Relaxed structures from a DFT study of MoF6 adsorbed on hydroxylated bixbyite Y2O3(111), with 3.1 bridging OH per nm²

They can include metastable forms and reference structures, such as a clean host or a free molecule. Learned potentials proposed many of the starting structures, and made any amorphous part.

A slab (F6H12MoO78Y48), relaxed in r2SCAN+rVV10 with the first 49 atoms held:
145
Lattice="14.9658 0 0 -7.4829 12.9608 0 0 0 32" pbc="T T F"
H -1.825 3.313 5.002
H 5.525 9.718 5.001
H -3.696 12.884 5
H 0.259 6.599 5.153
H -1.896 9.438 5.152
H 1.629 9.884 5.155
O -1.912 3.443 5.949
O 5.454 9.578 5.948
O -3.539 12.895 5.947
O 0.044 6.606 6.089
O -1.782 9.615 6.089
O 1.737 9.692 6.09
O 3.625 6.319 6.573
O -3.821 6.657 6.573
O 0.195 12.936 6.573
O 10.947 0.073 6.771
O 9.253 3.142 6.771
O 2.075 3.438 6.77
O 5.58 3.372 6.772
O 7.615 6.438 6.772
O 9.425 9.44 6.77
Y -1.958 5.545 7.085
Y 3.656 8.487 7.086
Y -1.699 11.879 7.085
Y 3.739 2.058 7.239
Y 7.326 2.067 7.162
Y 11.31 2.204 7.24
Y 9.509 5.306 7.162
Y 5.612 5.577 7.162
Y 7.397 8.688 7.24
Y 1.765 5.472 7.426
Y -0.001 8.637 7.362
Y -3.624 8.691 7.426
Y 1.857 11.748 7.427
Y 0.221 2.395 7.503
Y -5.519 11.567 7.505
Y 5.295 11.95 7.504
O 1.839 0.818 7.775
O 13.335 1.179 7.775
O 7.274 10.954 7.776
O 5.481 0.798 8.087
O 11.531 4.343 8.086
O -0.264 4.528 8.118
O 5.435 7.81 8.087
O 3.69 10.464 8.118
O -3.429 10.92 8.118
O -1.657 7.545 8.301
O 1.773 7.75 8.301
O -0.12 10.617 8.302
O 7.567 2.312 9.308
O 5.692 5.239 9.312
O 9.168 5.391 9.305
O 11.025 1.922 9.475
O 3.641 2.447 9.485
O 7.777 8.585 9.474
O -4.041 8.603 9.634
O 1.99 12.149 9.641
O 0.232 2.149 9.732
O 2.059 5.167 9.655
O -5.743 11.68 9.732
O 5.5 12.072 9.733
Y 2.099 0.945 10.111
Y 13.097 1.346 10.113
Y 7.257 10.668 10.092
Y 5.611 1.342 10.192
Y 10.998 4.186 10.191
Y 5.849 7.414 10.183
Y -3.744 10.778 10.315
Y 3.721 10.804 10.321
Y 0.01 4.328 10.352
Y 7.485 4.312 10.361
Y 9.13 1.216 10.486
Y 3.974 4.433 10.504
Y 1.875 7.301 10.548
Y 9.348 7.291 10.48
Y -2.099 7.676 10.536
Y 0.205 10.943 10.523
O -0.207 6.507 10.926
O 1.955 9.542 10.912
O -1.758 9.903 10.908
O 4.025 0 10.982
O 12.932 3.459 11.001
O 5.492 9.455 11.017
O 7.18 0.063 11.188
O 11.303 6.196 11.171
O 3.971 6.712 11.22
O 5.787 3.233 11.4
O 9.275 3.382 11.39
O 7.394 6.329 11.381
O 13.179 0.836 12.342
O 1.648 1.086 12.347
O 7.601 10.983 12.357
O 0.273 4.083 12.535
O -4.063 10.627 12.518
O 9.537 0.798 12.577
O 3.44 4.288 12.63
O 9.455 7.842 12.582
O 3.777 11.07 12.554
O 1.727 7.517 12.839
O -1.865 7.809 12.843
O 0.183 10.639 12.84
Y -1.738 3.152 13.221
Y -0.244 6.277 13.216
Y 2.096 9.7 13.151
Y 5.72 9.948 13.158
Y -1.993 9.998 13.156
Y -3.864 12.87 13.188
Y 0.006 0.022 13.311
Y 3.658 6.345 13.402
Y -3.755 6.575 13.415
Y 0.071 12.911 13.424
Y 9.37 3.048 13.545
Y 7.646 6.572 13.53
Y 11.318 0.14 13.576
Y 1.963 3.009 13.631
Y 5.471 3.315 13.558
Y 9.191 9.716 13.593
O -2.112 5.188 13.77
O 7.365 2.182 13.918
O 9.376 5.258 13.905
O 5.708 5.523 13.884
O -1.947 12.122 13.857
O 3.873 1.912 13.97
O 11.354 2.288 14.083
O 4.057 8.627 14.141
O 7.246 8.681 14.081
F 1.652 5.299 14.297
O -0.043 1.98 14.553
O 5.749 11.895 14.556
O -5.694 11.968 14.555
O -3.925 8.718 14.694
O 2.011 11.925 14.672
H 4.236 8.439 15.07
H -0.144 2.253 15.471
F 0.391 6.873 15.453
H 5.878 11.734 15.495
H -5.569 12.178 15.485
H -3.733 8.714 15.636
H 1.926 11.794 15.62
F 2.529 3.817 15.803
O 3.053 6.426 15.921
F 0.12 4.443 16.112
Mo 1.644 5.576 16.388
F 1.013 6.722 17.703
F 2.184 4.73 17.941

A slab (H12O78Y48), relaxed in r2SCAN+rVV10 with the first 49 atoms held:
138
Lattice="14.9658 0 0 -7.4829 12.9608 0 0 0 28" pbc="T T F"
H -1.825 3.313 5.002
H 5.525 9.718 5.001
H -3.696 12.884 5
H 0.259 6.599 5.153
H -1.896 9.438 5.152
H 1.629 9.884 5.155
O -1.912 3.443 5.949
O 5.454 9.578 5.948
O -3.539 12.895 5.947
O 0.044 6.606 6.089
O -1.782 9.615 6.089
O 1.737 9.692 6.09
O 3.625 6.319 6.573
O -3.821 6.657 6.573
O 0.195 12.936 6.573
O 10.947 0.073 6.771
O 9.253 3.142 6.771
O 2.075 3.438 6.77
O 5.58 3.372 6.772
O 7.615 6.438 6.772
O 9.425 9.44 6.77
Y -1.958 5.545 7.085
Y 3.656 8.487 7.086
Y -1.699 11.879 7.085
Y 3.739 2.058 7.239
Y 7.326 2.067 7.162
Y 11.31 2.204 7.24
Y 9.509 5.306 7.162
Y 5.612 5.577 7.162
Y 7.397 8.688 7.24
Y 1.765 5.472 7.426
Y -0.001 8.637 7.362
Y -3.624 8.691 7.426
Y 1.857 11.748 7.427
Y 0.221 2.395 7.503
Y -5.519 11.567 7.505
Y 5.295 11.95 7.504
O 1.839 0.818 7.775
O 13.335 1.179 7.775
O 7.274 10.954 7.776
O 5.481 0.798 8.087
O 11.531 4.343 8.086
O -0.264 4.528 8.118
O 5.435 7.81 8.087
O 3.69 10.464 8.118
O -3.429 10.92 8.118
O -1.657 7.545 8.301
O 1.773 7.75 8.301
O -0.12 10.617 8.302
O 7.575 2.315 9.303
O 5.71 5.247 9.306
O 9.176 5.405 9.311
O 11.021 1.924 9.472
O 3.644 2.444 9.471
O 7.778 8.58 9.484
O 2.048 5.163 9.64
O 1.989 12.155 9.639
O 0.225 2.147 9.727
O -4.031 8.601 9.653
O -5.741 11.681 9.736
O 5.501 12.074 9.733
Y 2.099 0.952 10.122
Y 13.094 1.347 10.107
Y 7.26 10.665 10.09
Y 5.612 1.345 10.187
Y 10.99 4.191 10.186
Y 5.83 7.406 10.195
Y 0 4.328 10.324
Y -3.744 10.786 10.326
Y 3.72 10.81 10.316
Y 7.486 4.315 10.36
Y 9.129 1.22 10.485
Y 3.976 4.438 10.468
Y 1.878 7.311 10.539
Y 9.354 7.298 10.502
Y 0.202 10.95 10.52
Y -2.071 7.668 10.574
O 1.952 9.558 10.905
O -1.758 9.906 10.92
O 4.027 0.021 11.008
O 12.914 3.462 10.995
O -0.183 6.481 10.955
O 5.486 9.456 11.01
O 7.181 0.067 11.186
O 11.324 6.189 11.202
O 3.932 6.702 11.208
O 5.804 3.225 11.388
O 9.276 3.385 11.394
O 7.383 6.327 11.401
O 13.164 0.845 12.344
O 1.64 1.073 12.338
O 7.59 10.975 12.361
O 0.233 4.041 12.494
O 3.478 4.232 12.549
O -4.075 10.654 12.533
O 9.534 0.801 12.58
O 9.467 7.833 12.609
O 3.784 11.075 12.555
O 1.691 7.574 12.845
O 0.181 10.659 12.849
O -1.83 7.811 12.885
Y 2.096 9.721 13.143
Y 5.711 9.936 13.145
Y -1.774 3.153 13.203
Y -2.001 10.009 13.155
Y -3.89 12.936 13.22
Y 0.013 0.037 13.291
Y -0.078 6.152 13.255
Y -3.702 6.574 13.433
Y 0.059 12.921 13.418
Y 9.352 3.052 13.547
Y 5.441 3.318 13.545
Y 3.502 6.262 13.456
Y 7.622 6.552 13.549
Y 11.316 0.143 13.572
Y 9.187 9.716 13.589
Y 1.92 3.206 13.662
O 7.351 2.184 13.925
O -2.039 5.186 13.874
O 9.38 5.256 13.925
O -1.962 12.152 13.867
O 5.669 5.495 13.96
O 3.798 1.982 14.112
O 11.339 2.292 14.103
O 7.228 8.672 14.096
O 4.031 8.587 14.173
O 1.773 5.272 14.425
O -0.079 2.025 14.567
O 5.745 11.896 14.559
O -5.714 11.977 14.569
O -3.922 8.734 14.717
O 2.015 11.926 14.684
H 4.402 8.475 15.056
H -0.311 2.066 15.499
H 5.882 11.705 15.49
H -5.586 12.186 15.498
H 1.936 11.813 15.635
H -3.749 8.752 15.662
